Relaxed structures from a DFT study of Ti on Ir's site at the intrinsic stacking fault on (111) in Ir (Fm-3m)

They can include metastable forms and reference structures, such as a clean host or a free molecule. Learned potentials proposed many of the starting structures, and made any amorphous part.

A guest at one site (Ir131Ti), relaxed in r2SCAN:
132
Lattice="8.1569 -4.7094 0 0 9.4187 0 0 0 24.4309" pbc="T T T"
Ir 5.437 -3.139 2.214
Ir 1.359 -0.784 2.216
Ir 4.082 -0.787 2.218
Ir 6.797 -0.785 2.214
Ir 0 1.57 2.216
Ir 2.718 1.57 2.216
Ir 5.438 1.57 2.214
Ir 1.359 3.928 2.218
Ir 4.079 3.925 2.214
Ir 6.794 3.923 2.218
Ir 0 6.278 2.214
Ir 2.719 6.278 2.214
Ir 6.799 -3.925 4.434
Ir 2.718 -1.568 4.434
Ir 5.438 -1.57 4.438
Ir 1.359 0.785 4.443
Ir 4.076 0.785 4.434
Ir 6.797 0.785 4.436
Ir 0.001 3.138 4.434
Ir 2.718 3.138 4.434
Ir 5.437 3.139 4.438
Ir 1.359 5.495 4.438
Ir 4.078 5.494 4.436
Ir 0.001 7.851 4.434
Ir 6.783 -2.346 6.638
Ir 4.093 2.363 6.638
Ir 1.359 7.047 6.638
Ir 0.002 0.001 6.668
Ir 2.716 0.001 6.668
Ir 5.435 0.003 6.664
Ir 8.156 -0.004 6.664
Ir 1.359 2.352 6.668
Ir 6.801 2.356 6.664
Ir 2.72 4.705 6.664
Ir 5.441 4.712 6.664
Ir 4.074 7.065 6.664
Ir 5.441 -3.137 8.877
Ir 1.359 -0.772 8.9
Ir 4.07 -0.78 8.882
Ir 6.797 -0.789 8.877
Ir 0.011 1.563 8.9
Ir 2.708 1.563 8.9
Ir 5.434 1.573 8.877
Ir 1.359 3.915 8.882
Ir 4.079 3.92 8.877
Ir 6.806 3.929 8.882
Ir 0.004 6.281 8.877
Ir 2.715 6.281 8.877
Ir 6.807 -3.928 11.089
Ir 2.717 -1.559 11.089
Ir 5.436 -1.569 11.088
Ti 1.359 0.785 11.132
Ir 4.068 0.781 11.089
Ir 6.797 0.785 11.089
Ir 0.008 3.133 11.089
Ir 2.71 3.133 11.089
Ir 5.439 3.14 11.088
Ir 1.359 5.493 11.088
Ir 4.078 5.494 11.089
Ir 0.002 7.86 11.089
Ir 8.144 -3.132 13.305
Ir 4.075 -0.783 13.331
Ir 6.8 -0.784 13.331
Ir 2.732 1.577 13.305
Ir 5.437 1.567 13.331
Ir 8.155 1.572 13.331
Ir 1.359 3.921 13.331
Ir 4.076 3.925 13.331
Ir 6.801 3.926 13.331
Ir 2.721 6.281 13.331
Ir 5.439 6.277 13.331
Ir 1.359 8.619 13.305
Ir 2.723 -1.566 15.547
Ir 5.441 -1.571 15.546
Ir 1.359 0.785 15.53
Ir 4.077 0.78 15.547
Ir 6.797 0.785 15.545
Ir 0.005 3.141 15.547
Ir 2.714 3.141 15.547
Ir 5.435 3.138 15.546
Ir 8.153 3.143 15.547
Ir 1.359 5.498 15.546
Ir 4.078 5.494 15.545
Ir 6.798 5.489 15.547
Ir 4.079 -2.355 17.761
Ir 6.798 -2.355 17.762
Ir 0.002 0.001 17.757
Ir 2.717 0.001 17.757
Ir 5.438 -0.001 17.761
Ir 1.359 2.353 17.757
Ir 4.078 2.354 17.762
Ir 6.796 2.355 17.761
Ir 0 4.71 17.761
Ir 2.719 4.71 17.761
Ir 5.437 4.709 17.761
Ir 1.359 7.065 17.762
Ir 5.437 -3.139 19.984
Ir 1.359 -0.784 19.986
Ir 4.078 -0.785 19.985
Ir 6.796 -0.785 19.984
Ir 0.001 1.569 19.986
Ir 2.718 1.569 19.986
Ir 5.439 1.571 19.984
Ir 1.359 3.924 19.985
Ir 4.08 3.925 19.984
Ir 6.798 3.925 19.985
Ir 0 6.278 19.984
Ir 2.718 6.278 19.984
Ir 6.798 -3.925 22.205
Ir 2.719 -1.57 22.205
Ir 5.437 -1.569 22.206
Ir 1.359 0.785 22.203
Ir 4.078 0.785 22.205
Ir 6.797 0.785 22.204
Ir 0 3.139 22.205
Ir 2.719 3.139 22.205
Ir 5.439 3.14 22.206
Ir 1.359 5.493 22.206
Ir 4.078 5.494 22.204
Ir 0 7.849 22.205
Ir 4.078 -2.355 24.426
Ir 6.798 -2.355 24.426
Ir 0.001 0.001 24.425
Ir 2.718 0.001 24.425
Ir 5.438 0 24.426
Ir 1.359 2.353 24.425
Ir 4.078 2.355 24.426
Ir 6.797 2.355 24.426
Ir 0 4.709 24.426
Ir 2.719 4.709 24.426
Ir 5.438 4.709 24.426
Ir 1.359 7.064 24.426

A guest at one site (Ir131Ti), relaxed in r2SCAN:
132
Lattice="8.1569 -4.7094 0 0 9.4187 0 0 0 24.4309" pbc="T T T"
Ir 5.438 -3.14 2.216
Ir 1.359 -0.784 2.212
Ir 4.079 -0.784 2.212
Ir 6.799 -0.786 2.218
Ir 0 1.569 2.212
Ir 2.719 1.57 2.22
Ir 5.438 1.569 2.212
Ir 1.36 3.925 2.212
Ir 4.078 3.925 2.212
Ir 6.796 3.924 2.218
Ir 0 6.279 2.216
Ir 2.719 6.281 2.218
Ir 6.801 -3.922 4.438
Ir 5.434 -1.568 4.438
Ir 8.147 -1.564 4.417
Ir 1.362 0.786 4.438
Ir 4.076 0.786 4.438
Ir 6.794 0.788 4.438
Ir 2.719 3.136 4.438
Ir 5.448 3.145 4.417
Ir 1.359 5.49 4.438
Ir 4.079 5.49 4.438
Ir 2.719 7.837 4.417
Ir 0.004 7.851 4.438
Ir 6.797 -2.352 6.662
Ir 0.004 0.002 6.666
Ir 2.719 0.006 6.667
Ir 5.434 0.002 6.666
Ir 8.154 -0.001 6.662
Ir 1.365 2.352 6.667
Ir 4.073 2.352 6.667
Ir 6.798 2.357 6.662
Ir 2.719 4.704 6.666
Ir 5.44 4.709 6.662
Ir 1.361 7.062 6.662
Ir 4.077 7.062 6.662
Ir 5.438 -3.14 8.875
Ir 1.374 -0.764 8.876
Ir 4.064 -0.764 8.876
Ir 6.798 -0.785 8.874
Ir 0.025 1.572 8.876
Ti 2.719 1.57 8.911
Ir 5.413 1.572 8.876
Ir 1.371 3.902 8.876
Ir 4.067 3.902 8.876
Ir 6.797 3.924 8.874
Ir 0 6.279 8.875
Ir 2.719 6.28 8.874
Ir 6.797 -3.925 11.085
Ir 2.719 -1.564 11.085
Ir 5.438 -1.57 11.085
Ir 1.354 0.782 11.078
Ir 4.084 0.782 11.078
Ir 6.798 0.784 11.085
Ir 0.005 3.137 11.085
Ir 2.719 3.146 11.078
Ir 5.433 3.137 11.085
Ir 1.36 5.495 11.085
Ir 4.078 5.495 11.085
Ir -0.001 7.849 11.085
Ir 5.438 -3.14 13.332
Ir 8.153 -3.136 13.336
Ir 4.078 -0.79 13.336
Ir 6.796 -0.784 13.334
Ir 2.719 1.57 13.316
Ir 5.442 1.573 13.336
Ir 1.355 3.926 13.336
Ir 4.083 3.926 13.336
Ir 6.799 3.925 13.334
Ir 0 6.279 13.332
Ir 2.719 6.277 13.334
Ir 1.36 8.629 13.336
Ir 6.799 -3.923 15.545
Ir 5.436 -1.569 15.545
Ir 1.361 0.786 15.543
Ir 4.076 0.786 15.543
Ir 6.796 0.786 15.545
Ir 2.719 3.137 15.543
Ir 1.359 5.492 15.545
Ir 4.079 5.492 15.545
Ir 0.002 7.85 15.545
Ir 2.719 -1.571 15.554
Ir -0.001 3.14 15.554
Ir 5.439 3.14 15.554
Ir 4.078 -2.354 17.762
Ir 6.798 -2.355 17.762
Ir 0 0 17.76
Ir 2.719 0.002 17.762
Ir 5.438 0 17.76
Ir 1.361 2.354 17.762
Ir 4.077 2.354 17.762
Ir 6.797 2.354 17.762
Ir 0 4.709 17.762
Ir 2.719 4.709 17.76
Ir 5.437 4.709 17.762
Ir 1.359 7.065 17.762
Ir 5.438 -3.14 19.984
Ir 1.36 -0.785 19.986
Ir 4.078 -0.785 19.986
Ir 6.797 -0.784 19.987
Ir 0 1.57 19.986
Ir 2.719 1.57 19.986
Ir 5.438 1.57 19.986
Ir 1.359 3.925 19.986
Ir 4.079 3.925 19.986
Ir 6.798 3.925 19.987
Ir 0 6.279 19.984
Ir 2.719 6.278 19.987
Ir 6.798 -3.924 22.207
Ir 2.719 -1.57 22.206
Ir 5.438 -1.57 22.207
Ir 1.36 0.785 22.204
Ir 4.077 0.785 22.204
Ir 6.797 0.785 22.207
Ir 0 3.14 22.206
Ir 2.719 3.138 22.204
Ir 5.438 3.14 22.206
Ir 1.36 5.494 22.207
Ir 4.078 5.494 22.207
Ir 0 7.849 22.207
Ir 4.078 -2.355 24.425
Ir 6.797 -2.354 24.425
Ir 2.719 0.001 24.426
Ir 5.439 -0.001 24.428
Ir 1.36 2.354 24.426
Ir 4.078 2.354 24.426
Ir 6.798 2.355 24.425
Ir -0.001 4.71 24.425
Ir 2.719 4.711 24.428
Ir 5.438 4.71 24.425
Ir 8.156 4.709 24.428
Ir 1.359 7.063 24.425

A guest at one site (Ir131Ti), relaxed in r2SCAN:
132
Lattice="8.1569 -4.7094 0 0 9.4187 0 0 0 24.4309" pbc="T T T"
Ir 0 0 0
Ir 5.427 -3.133 2.195
Ir 1.357 -0.783 2.217
Ir 4.075 -0.781 2.218
Ir 6.796 -0.79 2.218
Ir 0 1.567 2.217
Ir 2.73 1.576 2.195
Ir 5.443 1.571 2.218
Ir 1.361 3.92 2.218
Ir 4.082 3.928 2.218
Ir 6.8 3.926 2.217
Ir 0 6.266 2.195
Ir 2.714 6.28 2.218
Ir 6.804 -3.928 4.443
Ir 2.716 -1.568 4.441
Ir 5.435 -1.572 4.436
Ir 1.353 0.781 4.443
Ir 4.078 0.789 4.436
Ir 6.801 0.784 4.436
Ir 0 3.136 4.441
Ir 2.722 3.137 4.436
Ir 5.441 3.141 4.441
Ir 1.356 5.493 4.436
Ir 4.079 5.498 4.436
Ir 0 7.856 4.443
Ir 4.077 -2.354 6.659
Ir 6.807 -2.373 6.659
Ti 0 0 6.652
Ir 2.698 0.001 6.659
Ir 5.438 0 6.659
Ir 1.35 2.336 6.659
Ir 4.079 2.355 6.659
Ir 6.808 2.372 6.659
Ir 0 4.708 6.659
Ir 2.719 4.709 6.659
Ir 5.459 4.71 6.659
Ir 1.348 7.082 6.659
Ir 5.441 -3.142 8.866
Ir 1.348 -0.778 8.864
Ir 4.077 -0.788 8.872
Ir 6.801 -0.785 8.872
Ir 0 1.556 8.864
Ir 2.716 1.568 8.866
Ir 5.436 1.573 8.872
Ir 1.356 3.924 8.872
Ir 4.08 3.922 8.872
Ir 6.809 3.931 8.864
Ir 0 6.283 8.866
Ir 2.721 6.282 8.872
Ir 6.797 -3.924 11.087
Ir 2.729 -1.575 11.111
Ir 5.442 -1.57 11.084
Ir 1.36 0.785 11.087
Ir 4.076 0.782 11.084
Ir 6.796 0.789 11.084
Ir 2.715 3.139 11.084
Ir 5.428 3.134 11.111
Ir 0 3.151 11.111
Ir 1.361 5.498 11.084
Ir 4.081 5.491 11.084
Ir 0 7.849 11.087
Ir 5.436 -3.138 13.336
Ir 1.361 -0.786 13.332
Ir 4.078 -0.784 13.336
Ir 6.797 -0.786 13.336
Ir 0 1.572 13.332
Ir 2.721 1.571 13.336
Ir 5.439 1.57 13.336
Ir 1.359 3.923 13.336
Ir 4.079 3.925 13.336
Ir 6.796 3.924 13.332
Ir 0 6.277 13.336
Ir 2.718 6.28 13.336
Ir 6.799 -3.925 15.547
Ir 2.719 -1.57 15.55
Ir 5.439 -1.57 15.547
Ir 1.358 0.784 15.547
Ir 4.078 0.784 15.547
Ir 6.797 0.786 15.547
Ir 0 3.14 15.55
Ir 2.718 3.14 15.547
Ir 5.437 3.139 15.55
Ir 1.36 5.495 15.547
Ir 4.079 5.494 15.547
Ir 0 7.851 15.547
Ir 4.078 -2.354 17.764
Ir 6.797 -2.355 17.763
Ir 0 0 17.761
Ir 2.718 0 17.763
Ir 5.438 0 17.761
Ir 1.359 2.354 17.763
Ir 4.079 2.355 17.764
Ir 6.798 2.355 17.763
Ir 0 4.709 17.764
Ir 2.719 4.709 17.761
Ir 5.438 4.71 17.763
Ir 1.359 7.064 17.763
Ir 5.437 -3.139 19.986
Ir 1.359 -0.785 19.985
Ir 4.079 -0.785 19.987
Ir 6.797 -0.785 19.987
Ir 0 1.569 19.985
Ir 2.719 1.57 19.986
Ir 5.438 1.57 19.987
Ir 1.36 3.925 19.987
Ir 4.078 3.924 19.987
Ir 6.798 3.925 19.985
Ir 0 6.279 19.986
Ir 2.719 6.279 19.987
Ir 6.799 -3.925 22.206
Ir 2.72 -1.571 22.208
Ir 5.437 -1.569 22.205
Ir 1.358 0.784 22.206
Ir 4.079 0.786 22.205
Ir 6.798 0.784 22.205
Ir 0 3.141 22.208
Ir 2.72 3.14 22.205
Ir 5.436 3.139 22.208
Ir 1.359 5.493 22.205
Ir 4.078 5.495 22.205
Ir 0 7.85 22.206
Ir 4.079 -2.355 24.428
Ir 6.798 -2.355 24.422
Ir 2.718 0 24.422
Ir 5.438 0 24.426
Ir 1.359 2.354 24.422
Ir 4.078 2.355 24.428
Ir 6.797 2.355 24.422
Ir 0 4.71 24.428
Ir 2.719 4.709 24.426
Ir 5.438 4.709 24.422
Ir 1.36 7.065 24.422

A guest at one site (Ir131Ti), relaxed in r2SCAN:
132
Lattice="8.1569 -4.7094 0 0 9.4187 0 0 0 24.4309" pbc="T T T"
Ir 0.004 0.002 0.002
Ir 2.719 0.007 0.005
Ir 5.434 0.002 0.002
Ir 1.366 2.351 0.005
Ir 4.072 2.351 0.005
Ir 2.719 4.705 0.002
Ir 5.438 -3.14 2.215
Ir 1.37 -0.767 2.215
Ir 4.068 -0.767 2.215
Ir 6.798 -0.785 2.216
Ir 0.021 1.57 2.215
Ti 2.719 1.57 2.216
Ir 5.417 1.57 2.215
Ir 1.37 3.906 2.215
Ir 4.068 3.906 2.215
Ir 6.797 3.924 2.216
Ir 0 6.279 2.215
Ir 2.719 6.279 2.216
Ir 2.719 -1.565 4.428
Ir 5.441 -1.568 4.434
Ir 1.366 0.789 4.426
Ir 4.072 0.789 4.426
Ir 6.797 0.782 4.434
Ir 0.004 3.137 4.428
Ir 2.719 3.132 4.426
Ir 5.434 3.137 4.428
Ir 8.154 3.141 4.434
Ir 1.362 5.496 4.434
Ir 4.075 5.496 4.434
Ir 6.798 5.491 4.434
Ir 6.801 -2.358 6.656
Ir 4.079 -2.349 6.656
Ir 2.719 0.002 6.656
Ir 5.449 -0.007 6.68
Ir 1.362 2.354 6.656
Ir 4.076 2.354 6.656
Ir 6.793 2.351 6.656
Ir 0.005 4.708 6.656
Ir 2.719 4.723 6.68
Ir 5.433 4.708 6.656
Ir 8.145 4.703 6.68
Ir 1.358 7.069 6.656
Ir 5.438 -3.14 8.874
Ir 1.36 -0.785 8.877
Ir 4.078 -0.785 8.877
Ir 6.798 -0.785 8.872
Ir 0.001 1.57 8.877
Ir 2.719 1.57 8.867
Ir 5.437 1.57 8.877
Ir 1.359 3.924 8.877
Ir 4.079 3.924 8.877
Ir 6.797 3.924 8.872
Ir 0 6.279 8.874
Ir 2.719 6.28 8.872
Ir 6.797 -3.925 11.089
Ir 5.439 -1.57 11.089
Ir 8.156 -1.569 11.085
Ir 1.361 0.786 11.087
Ir 4.077 0.786 11.087
Ir 6.798 0.784 11.089
Ir 2.719 3.138 11.087
Ir 5.439 3.14 11.085
Ir 1.36 5.495 11.089
Ir 4.078 5.495 11.089
Ir -0.001 7.849 11.089
Ir 2.719 7.847 11.085
Ir 5.438 -3.14 13.332
Ir 1.359 -0.785 13.333
Ir 4.079 -0.785 13.333
Ir 6.797 -0.784 13.335
Ir 0 1.569 13.333
Ir 2.719 1.57 13.331
Ir 5.438 1.569 13.333
Ir 1.36 3.925 13.333
Ir 4.078 3.925 13.333
Ir 6.798 3.925 13.335
Ir 0 6.279 13.332
Ir 2.719 6.278 13.335
Ir 6.797 -3.925 15.548
Ir 2.719 -1.57 15.547
Ir 5.438 -1.57 15.548
Ir 1.36 0.785 15.545
Ir 4.078 0.785 15.545
Ir 6.798 0.785 15.548
Ir -0.001 3.14 15.547
Ir 2.719 3.139 15.545
Ir 5.438 3.14 15.547
Ir 1.36 5.495 15.548
Ir 4.078 5.495 15.548
Ir 0 7.849 15.548
Ir 6.797 -2.354 17.761
Ir 2.719 0.001 17.762
Ir 5.439 -0.001 17.765
Ir 8.156 0 17.761
Ir 1.36 2.354 17.762
Ir 4.078 2.354 17.762
Ir 6.798 2.356 17.761
Ir 2.719 4.711 17.765
Ir 5.439 4.709 17.761
Ir 8.155 4.709 17.765
Ir 1.36 7.063 17.761
Ir 4.078 7.063 17.761
Ir 5.438 -3.14 19.986
Ir 1.359 -0.785 19.983
Ir 4.079 -0.785 19.983
Ir 6.798 -0.785 19.988
Ir 0 1.569 19.983
Ir 2.719 1.57 19.992
Ir 5.438 1.569 19.983
Ir 1.36 3.925 19.983
Ir 4.078 3.925 19.983
Ir 6.797 3.924 19.988
Ir 0 6.279 19.986
Ir 2.719 6.279 19.988
Ir 6.801 -3.921 22.209
Ir 5.433 -1.568 22.209
Ir 8.145 -1.563 22.185
Ir 1.362 0.787 22.209
Ir 4.076 0.787 22.209
Ir 6.793 0.788 22.209
Ir 2.719 3.136 22.209
Ir 5.449 3.146 22.185
Ir 1.359 5.489 22.209
Ir 4.079 5.489 22.209
Ir 2.719 7.836 22.185
Ir 0.005 7.851 22.209
Ir 6.798 -2.352 24.427
Ir 8.155 -0.002 24.427
Ir 6.797 2.358 24.427
Ir 5.44 4.707 24.427
Ir 1.362 7.063 24.427
Ir 4.075 7.063 24.427

A guest at one site (Ir131Ti), relaxed in r2SCAN:
132
Lattice="8.1569 -4.7094 0 0 9.4187 0 0 0 24.4309" pbc="T T T"
Ir 5.442 -3.142 2.208
Ir 1.352 -0.781 2.206
Ir 4.078 -0.788 2.213
Ir 6.801 -0.784 2.213
Ir 0 1.562 2.206
Ir 2.715 1.568 2.208
Ir 5.435 1.572 2.213
Ir 1.356 3.926 2.213
Ir 4.079 3.921 2.213
Ir 6.805 3.929 2.206
Ir 0 6.283 2.208
Ir 2.722 6.282 2.213
Ir 6.8 -3.926 4.432
Ir 5.443 -1.571 4.432
Ir 1.357 0.784 4.432
Ir 4.075 0.781 4.432
Ir 6.796 0.79 4.432
Ir 2.714 3.138 4.432
Ir 1.361 5.499 4.432
Ir 4.082 5.491 4.432
Ir 0 7.852 4.432
Ir 2.731 -1.577 4.455
Ir 5.426 3.133 4.455
Ir 0 3.154 4.455
Ir 4.077 -2.354 6.657
Ir 6.797 -2.355 6.662
Ir 0 0 6.653
Ir 2.719 0 6.662
Ir 5.438 0 6.659
Ir 1.36 2.354 6.662
Ir 4.08 2.356 6.657
Ir 6.798 2.355 6.662
Ir 0 4.708 6.657
Ir 2.719 4.709 6.659
Ir 5.438 4.709 6.662
Ir 1.359 7.064 6.662
Ir 5.436 -3.139 8.871
Ir 1.359 -0.784 8.874
Ir 4.079 -0.786 8.875
Ir 6.798 -0.784 8.875
Ir 0 1.569 8.874
Ir 2.721 1.571 8.871
Ir 5.437 1.569 8.875
Ir 1.359 3.925 8.875
Ir 4.078 3.924 8.875
Ir 6.798 3.925 8.874
Ir 0 6.277 8.871
Ir 2.72 6.279 8.875
Ir 6.798 -3.925 11.088
Ir 2.718 -1.569 11.088
Ir 5.438 -1.57 11.087
Ir 1.359 0.785 11.088
Ir 4.078 0.785 11.087
Ir 6.797 0.785 11.087
Ir 0 3.138 11.088
Ir 2.719 3.139 11.087
Ir 5.439 3.14 11.088
Ir 1.359 5.494 11.087
Ir 4.079 5.494 11.087
Ir 0 7.85 11.088
Ir 5.439 -3.14 13.333
Ir 1.359 -0.785 13.333
Ir 4.078 -0.785 13.334
Ir 6.797 -0.785 13.334
Ir 0 1.569 13.333
Ir 2.718 1.569 13.333
Ir 5.438 1.57 13.334
Ir 1.359 3.924 13.334
Ir 4.079 3.925 13.334
Ir 6.798 3.925 13.333
Ir 0 6.28 13.333
Ir 2.719 6.279 13.334
Ir 6.798 -3.925 15.547
Ir 5.437 -1.569 15.546
Ir 1.359 0.784 15.547
Ir 4.079 0.786 15.546
Ir 6.798 0.784 15.546
Ir 2.72 3.14 15.546
Ir 1.359 5.493 15.546
Ir 4.078 5.495 15.546
Ir 0 7.85 15.547
Ir 2.721 -1.571 15.55
Ir 0 3.142 15.55
Ir 5.436 3.139 15.55
Ir 4.08 -2.356 17.764
Ir 6.798 -2.355 17.759
Ir 0 0 17.768
Ir 2.719 0 17.759
Ir 5.438 0 17.762
Ir 1.359 2.355 17.759
Ir 4.077 2.354 17.764
Ir 6.797 2.355 17.759
Ir 0 4.711 17.764
Ir 2.719 4.709 17.762
Ir 5.438 4.709 17.759
Ir 1.36 7.064 17.759
Ir 5.426 -3.133 19.966
Ir 1.357 -0.784 19.989
Ir 4.075 -0.781 19.989
Ir 6.796 -0.79 19.989
Ir 0 1.567 19.989
Ir 2.731 1.577 19.966
Ir 5.443 1.571 19.989
Ir 1.361 3.919 19.989
Ir 4.082 3.928 19.989
Ir 6.8 3.926 19.989
Ir 0 6.265 19.966
Ir 2.714 6.281 19.989
Ir 6.805 -3.929 22.215
Ir 2.715 -1.568 22.213
Ir 5.435 -1.572 22.208
Ir 1.352 0.781 22.215
Ir 4.078 0.788 22.208
Ir 6.801 0.784 22.208
Ir 0 3.135 22.213
Ir 2.722 3.137 22.208
Ir 5.442 3.142 22.213
Ir 1.356 5.493 22.208
Ir 4.079 5.498 22.208
Ir 0 7.857 22.215
Ir 4.078 -2.355 24.426
Ir 6.808 -2.373 24.426
Ti 0 0 24.426
Ir 2.698 0 24.426
Ir 5.438 0 24.426
Ir 1.349 2.336 24.426
Ir 4.078 2.355 24.426
Ir 6.808 2.373 24.426
Ir 0 4.709 24.426
Ir 2.719 4.709 24.426
Ir 5.459 4.709 24.426
Ir 1.349 7.082 24.426
